Relaxed surfaces of CeNiCu (Pnma)

Miller indices refer to the conventional cell with roughly a = 6.7 Å, b = 3.8 Å, c = 7.7 Å. A slab's termination, or an adsorbate's site, needn't be the most stable one. Unless it was free, the lattice is the bulk crystal's, which may come from another functional.

A (101) slab (8 Ce, 8 Cu and 8 Ni atoms), relaxed in RPBE:
24
Lattice="3.9476 0 0 0 10.5496 0 0 0 24.7194" pbc="T T F"
Ce 2.961 9.966 7.932
Ni 0.987 8.037 8.013
Ce 0.987 5.198 8.374
Cu 2.961 2.785 8.899
Ni 0.987 1.123 9.022
Cu 2.961 7.405 9.454
Cu 0.987 9.288 10.179
Ni 2.961 4.936 10.261
Cu 0.987 3.291 10.685
Ce 2.961 0.928 11.102
Ce 0.987 6.666 11.666
Ni 2.961 8.684 11.741
Ni 0.987 1.865 12.979
Ce 2.961 3.884 13.053
Ce 0.987 9.621 13.618
Cu 2.961 7.258 14.034
Cu 2.961 1.261 14.541
Ni 0.987 5.614 14.459
Cu 0.987 3.145 15.265
Ni 2.961 9.427 15.698
Cu 0.987 7.765 15.82
Ce 2.961 5.352 16.345
Ni 2.961 2.513 16.706
Ce 0.987 0.584 16.788

A (101) slab with N added as an adsorbate (16 Ce, 16 Cu, 1 N and 16 Ni atoms), relaxed in RPBE with the first 28 atoms held:
49
Lattice="7.8952 0 0 0 10.5496 0 0 0 24.7194" pbc="T T F"
Ce 2.961 9.966 6.682
Ce 6.908 9.966 6.682
Ni 0.987 8.037 6.763
Ni 4.935 8.037 6.763
Ce 0.987 5.198 7.124
Ce 4.935 5.198 7.124
Cu 2.961 2.785 7.649
Cu 6.908 2.785 7.649
Ni 0.987 1.123 7.772
Ni 4.935 1.123 7.772
Cu 2.961 7.405 8.204
Cu 6.908 7.405 8.204
Cu 0.987 9.288 8.929
Cu 4.935 9.288 8.929
Ni 2.961 4.936 9.011
Ni 6.908 4.936 9.011
Cu 0.987 3.291 9.435
Cu 4.935 3.291 9.435
Ce 2.961 0.928 9.852
Ce 6.908 0.928 9.852
Ce 0.987 6.666 10.416
Ce 4.935 6.666 10.416
Ni 2.961 8.684 10.491
Ni 6.908 8.684 10.491
Ni 0.987 1.865 11.729
Ni 4.935 1.865 11.729
Ce 2.961 3.884 11.803
Ce 6.908 3.884 11.803
Ce 4.934 9.612 12.344
Ce 0.987 9.583 12.366
Cu 2.97 7.242 12.816
Cu 6.899 7.242 12.816
Ni 0.987 5.611 12.998
Cu 2.96 1.225 13.245
Cu 6.909 1.225 13.245
Ni 4.934 5.58 13.18
Cu 0.987 3.136 13.983
Cu 4.934 3.129 14.011
Ni 2.973 9.41 14.4
Ni 6.896 9.41 14.4
Cu 4.934 7.745 14.546
Cu 0.987 7.764 14.668
Ce 2.842 5.401 15.28
Ce 7.027 5.401 15.28
Ni 2.952 2.422 15.418
Ni 6.917 2.422 15.418
Ce 0.987 0.561 15.505
Ce 4.934 0.55 15.52
N 0.987 6.124 15.918

A (101) slab with N added as an adsorbate (16 Ce, 16 Cu, 1 N and 16 Ni atoms), relaxed in RPBE with the first 28 atoms held:
49
Lattice="7.8952 0 0 0 10.5496 0 0 0 24.7194" pbc="T T F"
Ce 2.961 9.966 6.682
Ce 6.908 9.966 6.682
Ni 0.987 8.037 6.763
Ni 4.935 8.037 6.763
Ce 0.987 5.198 7.124
Ce 4.935 5.198 7.124
Cu 2.961 2.785 7.649
Cu 6.908 2.785 7.649
Ni 0.987 1.123 7.772
Ni 4.935 1.123 7.772
Cu 2.961 7.405 8.204
Cu 6.908 7.405 8.204
Cu 0.987 9.288 8.929
Cu 4.935 9.288 8.929
Ni 2.961 4.936 9.011
Ni 6.908 4.936 9.011
Cu 0.987 3.291 9.435
Cu 4.935 3.291 9.435
Ce 2.961 0.928 9.852
Ce 6.908 0.928 9.852
Ce 0.987 6.666 10.416
Ce 4.935 6.666 10.416
Ni 2.961 8.684 10.491
Ni 6.908 8.684 10.491
Ni 0.987 1.865 11.729
Ni 4.935 1.865 11.729
Ce 2.961 3.884 11.803
Ce 6.908 3.884 11.803
Ce 4.934 9.62 12.372
Ce 0.986 9.652 12.41
Cu 2.987 7.234 12.847
Cu 6.88 7.234 12.846
Ni 0.987 5.666 13.123
Ni 4.933 5.545 13.261
Cu 2.992 1.286 13.352
Cu 6.876 1.288 13.353
Cu 0.988 3.127 13.802
Cu 4.932 3.101 14.114
Cu 4.936 7.734 14.55
Ni 2.955 9.437 14.466
Ni 6.913 9.44 14.469
Cu 0.985 7.771 14.6
Ce 2.751 5.173 15.221
Ce 7.111 5.178 15.215
Ni 2.84 2.588 15.52
Ni 7.027 2.597 15.516
Ce 4.934 0.509 15.564
Ce 0.986 0.815 15.62
N 0.985 3.585 15.781

A (101) slab with N added as an adsorbate (16 Ce, 16 Cu, 1 N and 16 Ni atoms), relaxed in RPBE with the first 28 atoms held:
49
Lattice="7.8952 0 0 0 10.5496 0 0 0 24.7194" pbc="T T F"
Ce 2.961 9.966 6.682
Ce 6.908 9.966 6.682
Ni 0.987 8.037 6.763
Ni 4.935 8.037 6.763
Ce 0.987 5.198 7.124
Ce 4.935 5.198 7.124
Cu 2.961 2.785 7.649
Cu 6.908 2.785 7.649
Ni 0.987 1.123 7.772
Ni 4.935 1.123 7.772
Cu 2.961 7.405 8.204
Cu 6.908 7.405 8.204
Cu 0.987 9.288 8.929
Cu 4.935 9.288 8.929
Ni 2.961 4.936 9.011
Ni 6.908 4.936 9.011
Cu 0.987 3.291 9.435
Cu 4.935 3.291 9.435
Ce 2.961 0.928 9.852
Ce 6.908 0.928 9.852
Ce 0.987 6.666 10.416
Ce 4.935 6.666 10.416
Ni 2.961 8.684 10.491
Ni 6.908 8.684 10.491
Ni 0.987 1.865 11.729
Ni 4.935 1.865 11.729
Ce 2.961 3.884 11.803
Ce 6.908 3.884 11.803
Ce 0.988 9.64 12.374
Ce 4.933 9.64 12.374
Cu 6.908 7.152 12.723
Cu 2.961 7.319 12.749
Cu 6.908 1.318 13.339
Ni 1.064 5.558 13.337
Ni 4.857 5.558 13.337
Cu 2.961 1.42 13.523
Cu 0.875 3.059 13.984
Cu 5.047 3.059 13.984
Ni 6.908 9.519 14.391
Ni 2.961 4.183 14.579
Cu 0.742 7.791 14.552
Cu 5.179 7.791 14.552
Ni 2.961 9.143 14.57
Ce 6.908 5.286 15.096
N 2.961 0.302 15.388
Ce 2.961 6.323 15.467
Ni 6.908 2.61 15.603
Ce 0.864 0.622 15.68
Ce 5.057 0.621 15.679

A (101) slab with N added as an adsorbate (16 Ce, 16 Cu, 1 N and 16 Ni atoms), relaxed in RPBE with the first 28 atoms held:
49
Lattice="7.8952 0 0 0 10.5496 0 0 0 24.7194" pbc="T T F"
Ce 2.961 9.966 6.682
Ce 6.908 9.966 6.682
Ni 0.987 8.037 6.763
Ni 4.935 8.037 6.763
Ce 0.987 5.198 7.124
Ce 4.935 5.198 7.124
Cu 2.961 2.785 7.649
Cu 6.908 2.785 7.649
Ni 0.987 1.123 7.772
Ni 4.935 1.123 7.772
Cu 2.961 7.405 8.204
Cu 6.908 7.405 8.204
Cu 0.987 9.288 8.929
Cu 4.935 9.288 8.929
Ni 2.961 4.936 9.011
Ni 6.908 4.936 9.011
Cu 0.987 3.291 9.435
Cu 4.935 3.291 9.435
Ce 2.961 0.928 9.852
Ce 6.908 0.928 9.852
Ce 0.987 6.666 10.416
Ce 4.935 6.666 10.416
Ni 2.961 8.684 10.491
Ni 6.908 8.684 10.491
Ni 0.987 1.865 11.729
Ni 4.935 1.865 11.729
Ce 2.961 3.884 11.803
Ce 6.908 3.884 11.803
Ce 4.92 9.607 12.537
Ce 0.969 9.566 12.599
Cu 3.042 7.114 12.699
Cu 6.849 7.191 12.76
Ni 4.974 5.464 13.173
Ni 0.959 5.675 13.209
Cu 6.909 1.362 13.306
Cu 2.966 1.269 13.397
Cu 1.01 3.13 13.807
Cu 4.834 3.185 14.034
Cu 5.081 7.481 14.62
Ni 6.597 9.633 14.562
Ni 2.649 8.351 14.847
Cu 0.279 7.717 14.879
Ni 5.137 1.092 15.083
Ce 7.073 4.906 15.212
Ce 2.742 5.199 15.209
Ni 2.879 2.431 15.563
Ce 0.427 1.26 15.841
N 1.058 3.443 15.839
Ce 3.951 9.921 16.024
